Relaxed structures: amorphous SiO2/HfO2 with an oxide layer of 75% Gd and 25% Sc

Each slab has the added oxide between SiO2 below and HfO2 above. Learned potentials melted, quenched and relaxed it. DFT then relaxed only its middle, for up to 12 steps.

A slab (Gd6Hf24O108Sc2Si24), relaxed in r2SCAN:
164
Lattice="10.5 0 0 0 10.5 0 0 0 29" pbc="T T F"
O 5.676 0.878 5.063
O 5.989 3.707 5.195
O 4.788 8.552 5.279
O 7.83 5.786 5.471
O 5.156 6.067 5.825
Si 5.959 2.256 5.945
O -0.001 6.681 5.918
Si 5.198 10.013 5.882
Si 6.423 5.077 5.971
O 2.629 6.923 5.957
Si 4.192 7.309 6.185
O 2.158 2.069 6.339
O 1.403 4.589 6.335
Si 8.938 6.659 6.325
O 8.448 8.192 6.318
O 8.978 0.225 6.553
O 7.445 2.252 6.568
O 3.774 10.405 6.551
Si 1.363 6.176 6.658
O 10.113 2.678 6.861
O 6.44 9.789 6.903
O 4.737 2.256 7.045
Si 1.163 3.161 7.021
Si 3.377 1.341 7.135
Si 8.029 9.513 7.111
Si 8.837 1.728 7.166
O 6.666 4.734 7.565
O 8.926 6.031 7.836
O 4.245 7.67 7.782
O 1.363 6.406 8.286
O 6.693 7.176 8.406
Si 7.486 5.762 8.519
O 2.813 1.052 8.632
O 1.645 3.34 8.577
O 8.263 9.516 8.721
O 8.643 1.626 8.773
Si 5.213 7.354 9.023
Si 1.369 4.955 9.279
Si 8.159 0.332 9.653
O 4.771 6.075 9.857
O 10.404 4.915 9.957
O 7.795 5.245 10.042
O 5.396 8.601 9.985
Si 3.42 1.474 10.071
O 4.667 2.432 10.054
O 6.61 0.444 10.211
O 2.439 5.171 10.448
O 3.937 10.492 10.658
Si 5.488 9.929 10.844
Si 9.212 5.489 10.899
O 9.085 0.227 10.96
O 2.283 1.909 11.186
Si 3.823 5.707 11.159
O 9.401 7.106 11.191
Gd 5.978 3.036 11.655
O 4.567 4.535 11.935
O 0.931 8.771 12.011
O 3.555 7.026 12.057
O 9.148 4.68 12.28
Gd 3.048 9.075 12.348
Si 10.087 8.019 12.369
O 5.504 9.544 12.401
Si 8.719 0.234 12.543
Si 2.71 2.045 12.75
O 7.29 0.856 12.829
O 4.242 1.588 12.912
O 9.019 9.171 13.045
O 9.762 1.257 13.268
O 2.238 3.38 13.538
O 1.825 0.862 13.588
O 10.239 7.062 13.681
O 6.225 2.939 13.845
Sc 5.682 0.539 14.014
Gd 10.359 4.901 14.081
O 5.566 5.596 14.334
Si 0.415 1.195 14.35
O 3.845 9.351 14.425
Si 5.804 4.107 14.84
Gd 5.342 7.645 14.878
O 6.903 9.506 15.126
O 0.41 2.615 15.264
O 0.219 0.108 15.534
O 1.675 5.233 15.531
Gd 9.189 8.169 15.465
Hf 2.519 3.429 15.594
O 4.466 3.599 15.678
O 9.273 5.754 15.791
O 7.102 4.205 15.907
Gd 2.357 9.74 15.984
O 5.523 1.085 16.184
O 7.16 7.037 16.154
O 2.739 1.502 16.302
O 0.779 8.022 16.283
Si 7.808 5.597 16.48
O 3.733 7.369 16.494
O 8.454 1.384 16.684
Hf 7.062 10.375 16.898
Hf 1.778 6.54 17.014
Hf 10.353 1.71 17.153
Hf 4.365 2.114 17.532
O 8.751 9.26 17.534
O 2.713 3.601 17.743
Sc 7.56 2.932 17.806
O 7.859 5.127 18.031
O 5.689 9.295 17.975
O 9.583 3.201 18.121
O 5.624 3.549 18.113
O 2.661 9.154 18.061
O 0.651 5.496 18.294
Hf 4.302 7.821 18.441
O 0.883 0.8 18.522
O 6.703 1.177 18.621
O 2.892 6.423 18.835
O 5.685 6.614 19.07
O 3.958 0.985 19.153
O 9.202 6.883 19.422
Hf 9.227 8.753 19.421
Hf 2.267 4.627 19.471
Hf 9.471 4.923 19.461
Hf 2.199 10.277 19.593
Hf 5.884 4.814 19.653
Hf 5.735 10.368 19.733
O 7.648 3.885 20.113
O 0.61 9.089 20.122
O 4.106 9.058 20.15
O 0.579 3.869 20.215
O 4.081 4.014 20.172
O 7.443 9.238 20.157
O 2.32 5.1 21.777
O 5.817 5.103 21.777
O 9.311 5.104 21.778
O 2.319 10.35 21.778
O 5.819 10.354 21.779
O 9.311 10.355 21.779
O 2.324 2.574 21.969
O 5.824 2.577 21.975
O 9.323 2.579 21.975
O 2.324 7.825 21.971
O 5.824 7.827 21.975
O 9.322 7.829 21.975
Hf 0.573 3.691 22.262
Hf 4.073 3.692 22.262
Hf 7.572 3.694 22.264
Hf 0.574 8.941 22.262
Hf 4.074 8.941 22.263
Hf 7.572 8.944 22.266
Hf 2.324 1.105 23.362
Hf 5.823 1.106 23.365
Hf 9.322 1.108 23.364
Hf 2.324 6.354 23.36
Hf 5.824 6.354 23.363
Hf 9.322 6.357 23.363
O 0.57 5.062 23.73
O 4.073 5.061 23.733
O 7.568 5.064 23.736
O 0.57 10.312 23.732
O 4.074 10.312 23.734
O 7.569 10.315 23.739
O 0.576 2.253 23.788
O 4.071 2.253 23.789
O 7.574 2.256 23.79
O 0.576 7.502 23.788
O 4.073 7.503 23.789
O 7.575 7.506 23.791

A slab (Gd6Hf24O108Sc2Si24), relaxed in r2SCAN:
164
Lattice="10.5 0 0 0 10.5 0 0 0 29" pbc="T T F"
O 1.223 1.496 5.317
O 0.797 4.043 5.31
O 8.543 4.627 5.286
O 10.306 6.548 5.308
O 5.775 4.204 5.547
O 3.434 2.932 5.602
O 0.224 9.252 5.646
Si 10.056 5 5.791
Si 1.808 2.898 5.926
Si 1.114 0.074 6.099
Si 7.151 4.893 6.11
O 6.842 6.506 6.142
O 2.092 7.518 6.138
Si 0.482 7.724 6.19
O 2.669 10.062 6.152
O 4.549 8.046 6.448
Si 4.738 3.371 6.504
Si 3.081 8.616 6.786
Si 5.918 7.465 7.079
O 5.706 2.26 7.275
O 10.038 4.964 7.422
O 0.391 0.531 7.467
O 1.788 3.089 7.564
O 7.397 4.171 7.557
O 6.677 8.809 7.561
O 8.363 1.619 7.652
O 4.088 4.281 7.701
O 0.072 7.45 7.766
Si 7.131 2.637 8.041
Si 9.507 0.617 8.274
Si 2.647 4.184 8.436
O 1.87 5.605 8.426
Si 0.286 5.98 8.446
O 5.611 6.534 8.372
O 2.691 8.867 8.351
O 8.942 9.605 8.379
Si 7.537 9.067 8.907
O 6.889 2.481 9.65
O 10.022 1.096 9.71
O 7.079 10.366 9.81
O 10.034 6.044 9.863
Si 5.763 7.123 9.863
O 7.275 7.805 9.883
Si 3.144 8.902 9.926
O 2.544 3.673 9.998
O 4.614 8.2 10.082
O 9.919 3.595 10.485
O 3.565 10.423 10.453
Si 7.117 1.231 10.659
O 1.993 8.284 10.806
Si 9.961 2.067 10.97
O 5.708 6.001 10.996
Si 9.594 5.068 11.076
O 8.015 4.853 11.377
Si 2.298 3.051 11.494
O 8.46 1.554 11.583
Si 4.181 0.677 11.724
O 5.862 0.954 11.706
O 0.946 2.067 11.687
O 3.6 2.152 11.786
Si 6.81 5.633 12.106
O 10.382 5.572 12.387
O 2.311 4.118 12.718
O 7.582 6.952 12.679
Gd 1.639 7.46 12.759
O 3.667 7.09 13.191
O 4.046 10.45 13.178
O 6.127 4.776 13.277
O 9.796 8.102 13.764
Sc 0.68 4.425 13.924
Gd 6.327 10.425 13.855
O 9.616 3.032 14.025
Si 8.273 7.555 13.992
O 1.424 9.401 14.115
Gd 4.029 5.395 14.25
O 7.413 8.769 14.514
O 1.608 6.049 14.644
Gd 7.598 3.725 14.694
Si 10.448 9.261 14.825
O 9.581 0.127 14.903
O 6.846 1.688 14.914
Hf 3.046 10.411 15.075
O 8.138 6.421 15.234
O 3.906 1.866 15.504
Hf 10.178 1.939 15.707
O 1.002 3.526 15.748
O 5.169 10.174 15.7
O 1.585 1.065 15.81
O 5.504 6.368 15.771
O 3.071 8.73 16.141
O 5.956 3.721 16.229
Si 6.929 6.819 16.311
O 10.424 8.552 16.285
O 3.377 4.675 16.545
Hf 5.642 1.697 16.556
O 8.847 3.32 16.566
Hf 2.574 2.828 16.704
Gd 1.718 6.933 16.682
O 6.855 8.274 17.038
Hf 4.755 8.814 17.323
O 10.062 0.975 17.569
Gd 8.758 9.671 17.632
O 7.015 0.734 17.748
Hf 5.118 4.763 17.735
O 7.145 5.878 17.683
O 3.892 6.876 17.738
O 3.962 0.079 17.93
O 10.312 5.705 17.853
O 4.352 2.782 18.076
Hf 8.705 4.401 18.255
O 1.827 2.431 18.552
O 6.814 3.499 18.702
O 1.498 7.936 18.793
O 8.766 8.055 19.139
O 5.402 8.361 19.264
Hf 3.538 1.323 19.396
Hf 0.162 1.498 19.391
O 9.244 2.925 19.43
Hf 7.256 1.728 19.503
Hf 0.008 6.831 19.483
Hf 6.941 7.125 19.525
Sc 3.233 7.066 19.595
O 5.363 5.676 19.752
O 8.855 0.387 19.882
O 1.821 0.377 20.006
O 5.426 0.883 20.012
O 8.692 5.641 19.98
O 1.781 5.722 20.018
O 0.074 1.642 21.589
O 3.581 1.639 21.584
O 7.086 1.639 21.584
O 0.084 6.894 21.598
O 3.59 6.893 21.589
O 7.085 6.892 21.593
O 0.081 4.368 21.787
O 3.584 4.365 21.775
O 7.084 4.364 21.784
O 0.079 9.614 21.79
O 3.58 9.613 21.783
O 7.084 9.611 21.785
Hf 1.83 0.231 22.072
Hf 5.333 0.227 22.066
Hf 8.83 0.231 22.073
Hf 1.835 5.484 22.073
Hf 5.334 5.482 22.072
Hf 8.832 5.484 22.079
Hf 0.08 2.896 23.173
Hf 3.582 2.896 23.166
Hf 7.081 2.891 23.17
Hf 0.081 8.147 23.183
Hf 3.583 8.145 23.176
Hf 7.082 8.144 23.18
O 1.83 1.603 23.54
O 5.333 1.599 23.535
O 8.828 1.6 23.546
O 5.333 6.849 23.549
O 1.84 6.852 23.548
O 1.835 4.044 23.595
O 5.329 4.041 23.596
O 8.83 4.043 23.603
O 8.831 6.851 23.555
O 1.831 9.295 23.603
O 5.332 9.293 23.599
O 8.83 9.295 23.607

A slab (Gd6Hf24O108Sc2Si24), relaxed in r2SCAN:
164
Lattice="10.5 0 0 0 10.5 0 0 0 29" pbc="T T F"
O 5.078 5.465 5.23
O 4.267 8.167 5.177
O 4.216 2.88 5.305
O 3.462 0.288 5.42
O 9.48 2.924 5.617
O 1.594 2.156 5.699
O 6.843 3.628 5.669
O 1.657 8.867 5.816
Si 5.261 3.991 5.93
Si 5.203 6.975 5.856
Si 3.259 9.254 5.927
Si 3.172 1.799 5.976
O 6.788 7.422 5.958
O 10.28 0.239 6.052
O 8.656 5.58 6.139
Si 0.085 1.847 6.248
Si 8.335 3.964 6.244
O 9.494 8.159 6.188
Si 0.212 9.227 6.539
Si 8.275 7.118 6.62
O 4.516 6.729 7.296
O 4.916 3.97 7.542
O 3.715 9.208 7.497
O 3.427 1.845 7.587
O 0.013 2.103 7.85
O 8.313 3.641 7.824
O 8.092 7.309 8.24
O 0.502 9.185 8.158
Si 3.869 7.798 8.295
Si 4.4 2.756 8.516
Si 9.313 2.744 8.718
O 2.362 7.375 8.723
O 5.733 1.923 8.911
O 8.384 1.569 9.326
Si 1.03 8.141 9.272
O 10.284 7.186 9.65
O 4.802 8.056 9.57
O 10.086 3.649 9.775
Si 8.672 7.444 9.769
O 3.66 3.177 9.89
Si 6.914 1.747 9.992
O 8.452 8.979 10.297
O 2.604 0.827 10.445
O 1.405 8.954 10.642
O 6.648 0.404 10.826
O 7.995 6.519 10.943
O 7.047 3.025 11.001
Si 3.001 2.279 11.093
Si 4.788 8.207 11.171
Si 0.198 3.66 11.261
Si 7.431 9.62 11.407
Si 2.389 10.029 11.369
O 1.582 2.906 11.515
O 0.496 5.229 11.487
O 6.258 8.543 11.679
O 3.879 9.457 11.678
O 4.133 6.877 11.786
O 9.536 2.911 12.14
O 3.965 2.068 12.377
Si 7.962 3.2 12.359
Si 8.021 6.355 12.617
O 8.275 9.958 12.734
O 7.77 4.742 12.827
O 1.783 10.302 12.834
Si 0.46 5.918 12.947
O 9.617 6.924 12.886
O 1.808 6.855 13.167
Si 3.483 6.588 13.254
Gd 10.358 9.245 13.284
O 7.254 2.219 13.446
O 3.903 5.119 13.677
O 7.086 7.057 13.696
Gd 5.059 3.336 13.819
O 0.224 4.788 13.992
Gd 3.824 0.172 14.287
O 3.931 7.775 14.3
O 9.823 0.306 14.642
Hf 7.822 0.616 14.714
O 5.994 10.105 14.755
O 4.186 2.088 15.237
O 0.205 8.088 15.219
Gd 6.073 8.019 15.493
Sc 2.344 7.758 15.747
O 2.394 9.854 15.764
O 8.239 8.959 15.895
O 1.323 2.343 15.957
Gd 0.493 4.343 16.041
O 8.002 1.975 16.055
O 2.205 5.837 16.123
O 8.872 6.237 16.148
Si 9.392 7.773 16.116
Sc 0.653 0.572 16.197
O 4.2 7.905 17.072
Gd 3.24 2.375 17.386
O 4.319 4.359 17.644
O 4.388 0.449 17.711
O 9.642 0.534 17.718
O 9.521 4.048 17.746
O 9.732 7.997 17.708
O 7.022 7.593 17.824
O 7.023 4.134 17.899
O 1.843 7.739 17.89
O 1.758 0.529 17.97
O 1.707 4.17 18.005
O 7.079 0.553 18.052
Hf 8.203 2.347 18.055
Hf 8.252 5.739 18.124
Hf 2.945 5.793 18.072
Hf 3.125 9.457 18.151
Hf 8.316 9.462 18.302
Hf 5.549 4.14 19.325
Hf 5.569 0.697 19.384
O 4.508 2.417 19.385
O 9.774 5.954 19.401
O 4.492 6.053 19.448
Hf 5.718 7.626 19.443
Hf 0.482 7.693 19.432
Hf 0.423 0.686 19.47
O 9.66 2.324 19.532
Hf 0.368 4.016 19.467
O 4.531 9.273 19.581
O 9.747 9.405 19.727
O 6.976 2.404 19.811
O 1.769 5.949 19.844
O 7.034 5.901 19.838
O 1.635 2.381 19.929
O 7.058 9.287 19.89
O 1.812 9.365 19.877
O 0.596 0.639 21.519
O 5.845 0.636 21.52
O 0.596 4.137 21.521
O 5.843 4.139 21.521
O 0.595 7.639 21.518
O 5.846 7.634 21.518
O 3.123 0.639 21.72
O 8.375 0.635 21.719
O 3.123 4.141 21.719
O 8.373 4.133 21.72
O 3.124 7.639 21.717
O 8.374 7.636 21.717
Hf 2.013 2.389 22.004
Hf 7.262 2.384 22.005
Hf 2.012 5.89 22.004
Hf 7.263 5.885 22.004
Hf 2.013 9.388 22.004
Hf 7.264 9.387 22.004
Hf 4.598 0.637 23.106
Hf 9.852 0.634 23.107
Hf 4.598 4.138 23.107
Hf 9.849 4.133 23.107
Hf 4.601 7.637 23.105
Hf 9.848 7.634 23.105
O 0.647 2.386 23.477
O 3.453 2.391 23.532
O 5.893 2.386 23.476
O 8.706 2.384 23.532
O 0.647 5.888 23.478
O 3.456 5.891 23.531
O 5.897 5.89 23.478
O 8.706 5.885 23.529
O 0.647 9.386 23.477
O 3.455 9.387 23.531
O 5.896 9.389 23.476
O 8.706 9.385 23.531

A slab (Gd6Hf24O108Sc2Si24), relaxed in r2SCAN:
164
Lattice="10.5 0 0 0 10.5 0 0 0 29" pbc="T T F"
O 6.141 0.869 5.164
O 5.346 5.989 5.342
O 4.824 8.987 5.285
O 6.362 3.542 5.39
O 8.602 1.873 5.45
O 3.577 0.885 5.784
Si 7.016 2.098 5.79
Si 4.957 0.007 5.892
O 0.947 1.643 5.925
O 10.083 3.88 5.913
O 1.465 5.712 6.018
O 9.335 6.486 5.975
Si 5.143 7.518 5.952
Si 9.977 2.309 6.259
Si 5.979 4.816 6.32
O 6.708 7.78 6.432
Si 10.425 5.354 6.47
Si 2.174 0.802 6.604
O 1.809 9.721 6.576
Si 7.979 6.825 6.85
O 3.753 7.246 6.815
O 7.331 5.355 7.039
Si 2.366 6.455 7.169
O 6.782 2.084 7.403
O 5.356 10.391 7.489
O 5.014 4.557 7.6
O 1.222 7.476 7.714
O 9.706 1.882 7.806
Si 1.21 9.049 7.924
O 10.347 5.186 8.085
O 2.41 1.189 8.201
O 8.545 7.534 8.17
O 10.334 9.829 8.199
Si 6.513 0.741 8.26
O 2.702 5.34 8.296
O 7.905 10.429 8.279
Si 9.359 0.531 8.64
Si 4.13 4.897 8.917
O 2.021 9.449 9.302
Si 2.672 0.408 9.626
Si 10.215 4.76 9.618
O 6.167 1.249 9.762
Si 8.685 7.149 9.751
O 3.723 3.62 9.915
O 4.818 5.977 9.872
O 7.411 6.132 9.903
O 9.048 3.685 10.037
O 1.068 4.009 10.03
O 9.379 1.046 10.197
O 4.096 10.437 10.234
O 9.934 6.212 10.265
O 2.122 1.593 10.633
Si 2.263 3.224 10.712
O 8.659 8.434 10.673
Si 6.121 6.181 10.831
Si 5.402 0.515 11.007
Si 9.127 2.41 11.031
O 6.032 7.499 11.714
O 6.416 10.125 11.86
O 6.149 5.073 12.023
O 4.867 1.442 12.231
O 7.894 2.376 12.183
O 2.542 3.805 12.191
O 10.221 2.674 12.265
Sc 7.647 8.625 12.323
Gd 4.709 3.537 12.355
Si 9.01 2.74 13.398
Sc 5.81 6.521 13.646
O 0.158 5.847 13.691
O 8.054 6.755 13.747
O 3.911 6.804 13.772
O 8.733 9.586 13.769
Gd 5.603 0.173 14.092
O 8.692 4.141 14.111
Gd 2.234 5.414 14.126
O 6.131 8.507 14.084
Si 9.206 5.713 14.296
O 3.498 10.007 14.325
O 4.324 4.078 14.386
O 0.782 10.479 14.432
O 9.16 1.582 14.519
Si 9.672 0.016 14.682
Si 2.237 0.111 15.154
Gd 4.068 8.106 15.616
O 2.543 1.61 15.679
O 5.432 1.748 15.749
Gd 7.694 8.212 15.659
O 9.174 6.068 15.921
O 2.342 6.802 15.888
Hf 3.889 3.085 16.024
O 5.909 6.599 16.004
O 2.148 4.247 16.166
O 9.283 9.984 16.169
O 6.018 9.749 16.266
O 2.289 9.755 16.562
O 4.386 4.547 17.506
Hf 2.441 5.699 17.484
Hf 5.832 0.733 17.589
O 7.437 2.036 17.807
O 7.713 7.335 17.844
O 4.033 1.984 17.9
Hf 9.22 5.849 17.899
Hf 5.868 5.983 17.946
O 4.015 7.135 17.895
Gd 9.186 0.641 18.047
O 0.758 1.552 18.036
O 7.491 4.771 18.003
O 0.639 6.635 18.016
Hf 2.523 0.543 18.14
O 4.389 10.043 18.544
O 7.182 10.079 18.686
O 9.805 4.186 18.8
O 2.277 4.218 19.131
O 9.636 9.323 19.214
O 2.06 9.427 19.265
Hf 7.454 3.218 19.394
Hf 0.689 2.958 19.474
Hf 4.139 3.304 19.474
Hf 0.634 8.011 19.49
Hf 3.926 8.348 19.478
Hf 7.78 8.447 19.496
O 5.732 4.508 19.669
O 5.855 7.386 19.762
O 5.829 1.945 19.883
O 9.308 6.895 19.912
O 2.459 1.753 19.974
O 9.283 1.943 19.966
O 2.406 7.021 19.996
O 0.603 2.994 21.571
O 4.097 2.997 21.57
O 7.605 2.994 21.568
O 0.602 8.244 21.566
O 4.097 8.246 21.566
O 7.604 8.244 21.564
O 0.606 0.468 21.761
O 4.105 0.471 21.76
O 7.606 0.469 21.762
O 0.607 5.716 21.762
O 4.104 5.72 21.761
O 7.607 5.718 21.756
Hf 5.857 6.836 22.047
Hf 9.357 6.835 22.049
Hf 2.354 1.588 22.054
Hf 5.856 1.586 22.052
Hf 9.357 1.586 22.054
Hf 2.355 6.837 22.053
Hf 7.607 4.252 23.149
Hf 7.606 9.498 23.149
Hf 0.606 4.251 23.155
Hf 4.105 4.254 23.153
Hf 0.605 9.499 23.151
Hf 4.104 9.503 23.151
O 2.354 2.961 23.526
O 5.854 2.962 23.52
O 9.356 2.959 23.524
O 2.353 8.21 23.522
O 5.855 8.21 23.515
O 9.354 8.207 23.519
O 9.356 0.149 23.581
O 2.356 0.152 23.58
O 5.855 0.15 23.579
O 2.358 5.403 23.582
O 5.858 5.402 23.576
O 9.354 5.401 23.578

A slab (Gd6Hf24O108Sc2Si24), relaxed in r2SCAN:
164
Lattice="10.5 0 0 0 10.5 0 0 0 29" pbc="T T F"
O 1.266 4.502 5.207
O 0.423 7.21 5.316
O 9.204 5.132 5.384
O 2.024 1.841 5.533
O 6.231 4.824 5.572
O 7.524 7.031 5.641
O 1.295 9.807 5.6
O 6.347 9.361 5.722
Si 0.225 5.643 5.772
O 9.134 9.117 5.755
O 3.734 3.728 5.916
Si 2.143 3.384 6.036
Si 7.704 5.474 5.979
Si 0.193 8.676 6.04
O 3.873 10.435 6.124
Si 7.675 8.526 6.202
Si 2.305 0.413 6.266
Si 4.957 4.532 6.601
Si 5.14 9.681 6.797
O 4.251 5.845 7.239
O 0.579 5.734 7.365
O 7.866 5.01 7.527
O 4.654 8.32 7.536
O 1.551 3.405 7.578
O 0.396 8.59 7.632
O 2.048 0.667 7.85
O 5.615 3.677 7.817
O 7.579 8.41 7.828
O 5.914 10.472 7.999
O 7.849 2.363 8.266
Si 7.139 3.821 8.346
Si 4.088 7.032 8.326
Si 1.022 4.642 8.49
O 2.556 7.418 8.677
Si 7.001 9.549 8.822
O 10.248 1.23 8.891
Si 1.189 8.236 8.98
Si 1.232 0.729 9.221
Si 8.736 1.512 9.402
O 8.164 10.485 9.359
O 2.321 4.698 9.548
O 4.919 6.463 9.606
O 0.119 3.943 9.683
O 6.917 4.484 9.839
O 1.37 9.685 9.76
O 0.299 7.331 10.021
O 6.202 8.94 10.122
O 1.872 1.884 10.213
Si 1.578 3.471 10.419
Si 5.592 5.302 10.525
O 8.545 2.267 10.77
O 4.814 4.081 11.154
Si 5.858 9.691 11.525
Gd 6.577 2.691 11.601
Si 10.348 7.256 11.582
O 6.54 0.579 11.719
O 8.721 7.332 11.707
O 6.364 6.109 11.755
O 1.854 3.756 11.997
O 4.311 9.765 11.986
O 0.251 5.812 12.238
Si 7.322 7.165 12.45
O 0.488 8.413 12.492
O 2.864 6.281 12.613
Si 1.685 5.234 12.735
O 6.549 8.624 12.668
O 4.28 1.546 13.362
Si 3.917 10.302 13.512
O 0.174 2.223 13.675
O 6.828 3.112 13.711
O 2.306 0.212 13.813
Gd 2.316 2.434 14.036
O 7.356 6.874 14.076
O 3.457 8.694 14.109
Hf 1.356 8.9 14.153
O 1.752 4.731 14.319
O 5.349 10.278 14.54
Gd 3.49 6.504 14.682
Sc 5.694 1.863 14.799
Hf 6.41 8.645 14.859
Si 9.951 2.62 15.015
Gd 7.117 4.748 15.034
O 4.832 4.755 15.093
O 9.355 4.132 15.208
O 10.449 9.821 15.161
O 1.365 7.236 15.318
O 8.849 1.481 15.497
O 7.891 9.497 15.754
Si 9.211 10.437 15.934
O 5.168 7.712 16.027
O 4.11 2.144 16.11
O 0.755 2.674 16.136
Gd 0.574 5.302 16.202
O 6.7 3.075 16.419
Sc 4.479 4.111 16.924
O 2.983 5.662 17.273
O 9.565 0.09 17.502
O 5.73 5.658 17.615
O 9.393 5.779 17.727
O 6.126 0.668 17.843
O 2.216 0.525 17.875
Hf 4.462 7.444 17.931
Hf 4.128 1.343 18.009
Hf 1.079 2.237 18.105
Hf 7.281 2.327 18.155
O 4.202 9.496 18.191
O 2.939 3 18.335
O 9.477 2.523 18.515
O 0.868 4.259 18.511
O 5.433 3.141 18.67
O 2.596 7.653 18.913
Gd 9.375 7.622 19.033
Hf 2.321 5.586 19.241
O 5.87 7.881 19.168
O 8.031 9.249 19.294
Hf 9.453 0.27 19.45
Hf 9.495 4.581 19.352
Hf 6.143 5.104 19.447
O 0.403 9.183 19.408
Hf 2.344 9.671 19.39
Hf 6.079 9.841 19.431
O 7.659 3.797 19.465
O 7.6 1.069 19.936
O 0.771 1.169 19.926
O 4.228 5.856 19.859
O 7.882 6.165 19.949
O 4.197 0.649 19.967
O 0.5 6.195 19.963
O 2.452 4.913 21.551
O 5.955 4.905 21.554
O 9.451 4.908 21.551
O 2.447 10.159 21.551
O 5.953 10.156 21.556
O 9.443 10.159 21.554
O 2.45 7.435 21.737
O 5.949 7.429 21.744
O 9.447 7.433 21.741
O 2.452 2.183 21.753
O 5.952 2.18 21.759
O 9.45 2.184 21.755
Hf 0.699 1.069 22.04
Hf 4.2 1.069 22.047
Hf 7.701 1.066 22.048
Hf 0.698 6.318 22.029
Hf 4.198 6.316 22.035
Hf 7.699 6.314 22.035
Hf 2.452 3.655 23.137
Hf 5.954 3.651 23.141
Hf 9.454 3.654 23.139
Hf 2.448 8.899 23.13
Hf 5.95 8.897 23.135
Hf 9.448 8.898 23.133
O 0.701 4.944 23.502
O 4.199 4.942 23.507
O 7.704 4.942 23.509
O 0.695 10.188 23.505
O 4.195 10.187 23.509
O 7.697 10.186 23.515
O 0.703 2.503 23.568
O 4.201 2.503 23.573
O 7.703 2.501 23.576
O 0.7 7.748 23.557
O 4.196 7.747 23.561
O 7.699 7.745 23.561

A slab (Gd6Hf24O108Sc2Si24), relaxed in r2SCAN:
164
Lattice="10.5 0 0 0 10.5 0 0 0 29" pbc="T T F"
O 4.432 2.27 5.116
O 1.666 3.479 5.233
O 6.175 0.134 5.401
O 7.003 2.709 5.534
O 9.395 3.806 5.46
Si 5.783 1.675 5.843
Si 3.135 2.977 5.849
O 8.606 9.774 5.785
O 7.207 5.324 6.076
O 6.801 7.912 6.058
O 0.163 8.031 6.108
Si 0.353 3.848 6.184
Si 7.929 3.869 6.187
Si 7.053 9.508 6.228
O 0.58 0.2 6.341
O 3.737 4.37 6.414
Si 10.016 9.482 6.524
O 2.503 6.864 6.561
O 0.433 5.36 6.801
O 2.725 1.775 6.854
Si 6.63 6.561 6.963
Si 0.928 6.899 7.014
Si 3.577 5.791 7.16
Si 1.262 1.297 7.344
O 0.365 2.667 7.331
O 5.041 6.431 7.252
O 5.627 1.62 7.478
O 8.175 3.65 7.773
O 6.676 9.743 7.8
O 9.646 9.429 8.092
O 7.392 6.573 8.408
Si 6.426 0.661 8.535
O 2.892 5.455 8.591
O 0.65 7.372 8.569
O 1.536 0.612 8.773
O 7.923 1.244 8.798
Si 8.065 2.862 9.171
Si 10.123 8.41 9.285
O 6.699 3.381 9.892
Si 7.408 7.148 9.924
O 5.814 0.371 9.996
Si 3.004 4.787 10.031
O 8.951 7.642 10.098
O 2.343 3.298 10.195
O 9.249 3.292 10.217
Si 1.462 0.017 10.267
O 4.568 4.761 10.419
O 6.45 8.366 10.359
O 0.379 9.323 10.389
O 2.872 9.981 10.82
Si 6.079 4.504 10.882
O 6.956 5.889 10.858
O 2.167 5.777 10.958
O 0.962 1.223 11.239
Si 6.316 9.807 11.158
Si 1.762 2.61 11.561
Si 9.405 3.586 11.825
O 3.585 7.691 12
O 7.657 10.114 11.973
Si 3.537 9.297 12.142
O 0.53 3.544 12.18
O 5.078 9.75 12.212
O 6.041 3.957 12.402
Si 2.584 6.487 12.356
O 8.972 4.964 12.529
O 8.646 2.394 12.634
O 2.832 2.486 12.713
O 1.239 6.818 13.143
O 3.263 5.298 13.258
Gd 9.1 0.22 13.497
O 2.654 9.656 13.454
Sc 4.241 3.52 13.749
Hf 7.122 3.124 13.941
Gd 8.274 6.474 14.017
Gd 1.129 4.828 14.098
O 5.55 1.954 14.257
O 9.194 8.622 14.519
O 0.134 1.09 14.973
O 7.957 1.524 15.016
O 5.702 4.317 15.064
O 8.199 4.439 15.137
Si 2.616 9.312 15.057
O 10.237 6.392 15.199
O 2.809 3.542 15.252
O 3.696 8.157 15.406
Si 10.233 8.029 15.645
O 1.155 8.78 15.556
O 6.838 6.665 15.679
O 2.949 0.239 15.791
Hf 1.791 1.865 15.937
O 0.276 3.517 15.882
O 6.277 9.387 16.169
Gd 6.048 0.966 16.294
Hf 9.368 1.984 16.416
Hf 5.325 7.785 16.428
Hf 6.816 4.774 16.699
Sc 3.533 4.358 17.058
Gd 10.122 5.236 17.139
O 9.658 7.84 17.156
O 5.452 3.108 17.349
O 5.096 5.806 17.395
O 8.492 3.502 17.516
O 1.907 5.696 17.478
O 8.145 0.856 17.55
O 0.509 1.418 17.58
O 2.679 2.611 17.629
O 8.188 5.893 18.101
O 4.971 8.126 18.445
O 5.132 0.654 18.496
Hf 8.764 7.716 19.051
Hf 1.439 2.272 19.193
O 0.578 4.078 19.173
O 3.623 4.474 19.241
Hf 5.068 2.653 19.268
O 9.81 9.377 19.324
Hf 8.676 0.403 19.408
Hf 5.126 6.075 19.438
O 6.252 4.353 19.463
Hf 1.778 5.742 19.463
O 7.255 9.419 19.48
Hf 5.37 9.63 19.639
Gd 8.374 3.918 19.722
O 10.407 6.714 19.821
O 3.28 1.85 20.049
O 10.066 1.824 20.014
O 6.99 1.934 20.015
O 3.321 6.919 20.052
O 6.845 6.986 20.059
O 1.583 0.306 21.617
O 5.084 0.309 21.617
O 8.591 0.305 21.618
O 1.582 5.555 21.619
O 5.081 5.558 21.616
O 8.591 5.557 21.618
O 1.582 2.834 21.814
O 5.079 2.837 21.81
O 8.58 2.834 21.816
O 1.579 8.084 21.817
O 5.079 8.085 21.814
O 8.576 8.083 21.816
Hf 3.33 1.722 22.101
Hf 6.829 1.724 22.102
Hf 10.331 1.721 22.101
Hf 3.328 6.973 22.103
Hf 6.827 6.972 22.104
Hf 10.328 6.971 22.104
Hf 1.582 4.307 23.203
Hf 5.08 4.308 23.201
Hf 8.583 4.307 23.202
Hf 1.58 9.558 23.203
Hf 5.08 9.559 23.203
Hf 8.58 9.557 23.203
O 3.329 0.353 23.574
O 6.832 0.352 23.572
O 10.332 0.351 23.576
O 3.332 3.162 23.627
O 6.828 3.162 23.627
O 10.332 3.161 23.625
O 3.33 5.603 23.576
O 6.831 5.601 23.573
O 10.332 5.602 23.578
O 3.33 8.413 23.628
O 6.826 8.411 23.63
O 10.327 8.411 23.628
